Relaxed structures: P63/m Ba4Ta2O9(0001) on P21/c SrBiO3(011)

2 cells of Ba4Ta2O9(0001) on 1 of SrBiO3(011), with [11-20] along [100]; the film is strained by −0.5% and −2.2% in the plane and +1.5% along its normal. The learned potential PET-MAD placed the film on the substrate, for up to three pairs of terminations. DFT then relaxed up to 6 Å on each side of the interface, with the rest of the substrate held and the rest of the film rigid, and the same atoms of each slab alone.

The interface (24 Ba, 20 Bi, 114 O, 20 Sr and 12 Ta atoms), relaxed in r2SCAN+rVV10:
190
Lattice="5.9366 0 0 0 10.4571 0 0 0 64" pbc="T T F"
Bi 2.872 5.612 7.5
O 4.181 4.187 8.207
Sr 3.034 1.825 8.54
O 3.545 7.275 8.507
O 0.677 2.35 8.733
O 1.294 9.561 8.739
O 4.265 10.219 8.734
O 1.332 5.378 8.886
Sr 5.91 7.576 8.988
Bi 5.843 3.9 9.762
Bi 2.956 9.067 9.771
Sr 5.903 0.493 10.492
O 4.305 2.64 10.509
O 5.212 5.641 10.694
O 1.847 7.745 11.009
O 4.66 8.673 11.02
O 2.425 0.219 11.118
Sr 2.804 5.452 11.265
O 1.183 3.47 11.397
Bi 3.003 2.057 12.263
Bi 5.913 7.309 12.319
O 4.83 0.921 13.024
Sr 3.046 9.216 13.246
O 3.585 4.031 13.346
O 1.25 5.849 13.53
O 4.075 6.943 13.597
Sr 0.078 3.624 13.749
O 0.617 8.961 13.76
O 1.718 1.33 14.041
Bi 0 0.29 14.734
Bi 2.968 5.519 14.734
O 4.218 9.708 15.428
O 5.32 2.077 15.709
Sr 5.859 7.413 15.72
O 1.862 4.094 15.872
O 4.687 5.188 15.939
O 2.352 7.007 16.123
Sr 2.891 1.822 16.223
O 1.107 10.117 16.444
Bi 0 3.728 17.216
Bi 2.968 8.956 17.216
O 4.83 7.796 17.987
Sr 3.046 5.633 18.209
O 3.585 0.449 18.308
O 1.25 2.267 18.492
O 4.075 3.361 18.56
Sr 0.078 0.042 18.712
O 0.617 5.378 18.722
O 1.718 8.204 19.004
Bi 2.968 1.936 19.697
Bi 0 7.165 19.697
O 4.218 6.125 20.39
Sr 5.859 3.831 20.682
O 5.32 8.952 20.672
O 1.862 0.512 20.834
O 4.687 1.606 20.902
O 2.352 3.424 21.086
Sr 2.891 8.697 21.185
O 1.107 6.534 21.407
Bi 0 0.145 22.178
Bi 2.968 5.374 22.178
O 4.83 4.213 22.95
Sr 3.046 2.051 23.172
O 3.585 7.323 23.271
O 1.25 9.142 23.455
O 4.075 10.235 23.523
O 0.617 1.796 23.685
Sr 0.078 6.916 23.674
O 1.718 4.622 23.967
Bi 0 3.583 24.66
Bi 2.968 8.811 24.66
O 4.218 2.543 25.353
Sr 5.859 0.248 25.645
O 5.32 5.369 25.635
O 1.862 7.387 25.797
O 4.687 8.48 25.865
O 2.352 10.299 26.049
Sr 2.891 5.114 26.148
O 1.107 2.952 26.37
Bi 2.979 1.798 27.139
Bi 0.03 7.002 27.196
O 4.913 0.701 27.877
Sr 3.071 8.947 28.082
O 3.61 3.792 28.177
O 1.235 5.516 28.376
Sr 0.047 3.28 28.554
O 4.015 6.685 28.762
O 0.688 8.577 28.776
O 1.783 0.895 28.87
Bi 0.027 0.009 29.611
Bi 2.899 5.095 29.683
O 4.227 9.565 30.199
O 1.823 3.443 30.464
O 5.292 1.848 30.561
Sr 5.757 7.024 30.648
O 4.627 4.813 30.92
Sr 2.929 1.344 31.09
O 2.011 6.149 31.217
O 0.988 10.012 31.382
Ba 2.881 8.426 31.906
Bi 0.092 3.407 31.977
O 4.813 7.338 33.219
O 1.547 2.117 33.437
O 4.343 2.67 33.56
O 3.383 10.44 33.576
Ba 3.1 5.106 33.66
O 0.459 5.048 33.804
O 1.579 7.811 33.925
Ba 0.092 10.253 33.859
Ta 3.053 1.601 34.502
Ta 0.128 6.774 34.525
O 1.81 0.671 35.917
O 2.777 3.134 35.916
O 4.746 5.93 35.895
O 5.709 8.349 35.929
O 4.433 1.066 35.977
Ba 0.033 3.385 35.968
Ba 2.988 8.57 36.05
O 1.461 6.246 36.09
Ta 2.968 1.645 37.449
Ta 0.008 6.867 37.454
Ba 2.97 5.115 37.908
Ba 0.001 10.344 37.908
O 3.334 0.021 38.334
O 1.344 2.133 38.283
O 4.193 2.78 38.3
O 0.365 5.249 38.334
O 4.313 7.361 38.283
O 1.225 8.009 38.3
Ba 5.934 3.379 40.123
Ba 2.966 8.608 40.123
O 5.567 1.515 41.919
O 1.748 3.976 41.94
O 2.599 6.743 41.919
O 4.716 9.204 41.94
O 4.591 4.634 41.956
O 1.622 9.863 41.956
Ba 2.967 1.643 42.336
Ba 5.935 6.872 42.336
Ta 2.973 5.119 42.799
Ta 0.005 10.348 42.799
O 4.502 0.432 44.287
O 1.181 0.881 44.288
Ba 0.013 3.382 44.286
O 3.224 3.597 44.286
O 1.533 5.661 44.287
O 4.149 6.11 44.288
Ba 2.981 8.611 44.286
O 0.256 8.825 44.286
Ta 2.977 5.115 45.776
Ta 0.008 10.344 45.776
Ba 2.967 1.641 46.239
Ba 5.936 6.87 46.239
O 1.749 3.974 46.636
O 4.595 4.63 46.617
O 4.717 9.203 46.636
O 1.626 9.858 46.617
O 5.572 1.508 46.661
O 2.603 6.737 46.661
Ba 0.001 3.378 48.451
Ba 2.969 8.607 48.451
O 3.333 0.019 50.24
O 0.365 5.248 50.24
O 1.344 2.13 50.289
O 4.194 2.78 50.273
O 4.312 7.359 50.289
O 1.225 8.009 50.273
Ba 2.972 5.114 50.664
Ba 0.004 10.343 50.664
Ta 2.963 1.639 51.128
Ta 5.931 6.868 51.128
Ba 5.927 3.369 52.53
O 1.765 0.657 52.612
O 2.694 3.169 52.63
O 4.743 5.854 52.592
O 1.434 6.252 52.573
O 5.721 8.366 52.621
O 4.367 1.14 52.664
Ba 2.95 8.608 52.745
Ta 2.893 1.627 54.121
Ta 0.014 6.828 54.096
Ba 2.973 5.28 54.516
Ba 5.885 10.125 54.646
O 3.312 0.034 54.938
O 1.177 2.024 54.925
O 4.409 7.436 54.905
O 1.335 7.847 54.879
O 0.289 5.112 54.965
O 3.945 2.867 55.177
Ba 5.91 3.33 56.489

The strained slab of P63/m Ba4Ta2O9(0001) alone (24 Ba, 54 O and 12 Ta atoms), relaxed in r2SCAN+rVV10:
90
Lattice="5.9366 0 0 0 10.4571 0 0 0 38.4" pbc="T T F"
Ba 2.92 8.548 7.007
O 0.956 8.111 8.302
O 0.347 5.273 8.525
O 3.254 10.34 8.522
O 1.437 2.21 8.58
O 4.299 2.627 8.611
O 4.14 7.249 8.555
Ba 2.917 4.892 8.872
Ba 0.003 0.057 8.999
Ta 2.978 1.601 9.393
Ta 5.86 6.853 9.359
Ba 5.913 3.373 10.767
O 1.397 6.369 10.81
O 1.773 0.629 10.897
O 4.394 1.027 10.917
O 2.746 3.137 10.875
O 4.732 5.885 10.866
O 5.664 8.398 10.851
Ba 2.956 8.604 10.973
Ta 2.96 1.642 12.374
Ta 5.927 6.866 12.35
Ba 2.968 5.115 12.822
Ba 0 10.344 12.822
O 3.332 0.02 13.247
O 1.343 2.132 13.197
O 4.192 2.78 13.214
O 0.364 5.249 13.247
O 4.311 7.361 13.197
O 1.224 8.009 13.214
Ba 5.932 3.379 15.037
Ba 2.964 8.608 15.037
O 5.566 1.515 16.833
O 2.598 6.743 16.833
O 1.746 3.975 16.854
O 4.589 4.634 16.87
O 4.714 9.204 16.854
O 1.621 9.863 16.87
Ba 2.965 1.643 17.25
Ba 5.934 6.871 17.25
Ta 2.972 5.119 17.713
Ta 0.003 10.348 17.713
O 4.5 0.432 19.201
O 1.179 0.881 19.202
Ba 0.012 3.382 19.2
O 3.223 3.596 19.2
O 1.532 5.661 19.201
O 4.148 6.109 19.202
Ba 2.98 8.611 19.2
O 0.254 8.825 19.2
Ta 2.975 5.115 20.69
Ta 0.007 10.344 20.69
Ba 2.966 1.641 21.153
Ba 5.934 6.87 21.153
O 1.748 3.974 21.55
O 4.593 4.629 21.531
O 4.716 9.202 21.55
O 1.625 9.858 21.531
O 5.57 1.508 21.575
O 2.602 6.736 21.575
Ba 0 3.378 23.365
Ba 2.968 8.607 23.365
O 3.332 0.019 25.154
O 1.342 2.13 25.203
O 4.192 2.78 25.187
O 0.364 5.247 25.154
O 4.311 7.358 25.203
O 1.224 8.008 25.187
Ba 2.971 5.114 25.578
Ba 0.002 10.343 25.578
Ta 2.962 1.639 26.042
Ta 5.93 6.868 26.042
Ba 5.925 3.369 27.444
O 1.764 0.657 27.526
O 2.693 3.169 27.544
O 4.742 5.854 27.506
O 1.432 6.251 27.487
O 5.719 8.365 27.535
O 4.366 1.14 27.578
Ba 2.948 8.607 27.659
Ta 2.892 1.627 29.035
Ta 0.013 6.828 29.01
Ba 2.972 5.279 29.43
Ba 5.884 10.124 29.56
O 1.175 2.024 29.839
O 4.408 7.436 29.819
O 1.334 7.847 29.793
O 3.311 0.034 29.852
O 0.287 5.112 29.879
O 3.944 2.867 30.091
Ba 5.908 3.33 31.403
